Relaxed structures: Ag3Sn with Zn on 4 of 18 Ag sites and Bi on 1 of 6 Sn sites

The cell and atoms relaxed within their starting symmetry. The learned potential PET-MAD chose the sites of any additives.

The crystal (Ag14BiSn5Zn4), relaxed in r2SCAN:
24
Lattice="7.0982 -0.1336 0.2051 3.1295 6.9651 0.1279 0.8113 1.6323 9.1707" pbc="T T T"
Ag 4.426 5.114 0.412
Ag 2.293 3.165 0.638
Ag 4.17 0.973 1.338
Sn 6.48 2.85 1.327
Ag 1.307 0.671 1.755
Sn 9.187 5.623 2.348
Zn 6.183 5.558 2.538
Ag 4.136 3.564 2.872
Zn 8.514 2.982 3.548
Ag 6.263 1.272 3.781
Sn 3.341 0.998 4.16
Ag 4.173 6.16 4.363
Ag 8.426 5.83 5.139
Bi 6.116 3.878 5.357
Ag 3.018 3.718 5.528
Ag 1.03 1.715 5.844
Zn 5.44 1.229 6.622
Ag 6.286 6.579 6.916
Sn 3.369 6.185 7.226
Ag 8.123 4.348 7.701
Sn 3.141 2.278 8.125
Zn 5.417 4.148 8.283
Ag 7.221 1.848 8.804
Ag 8.146 6.952 9.166
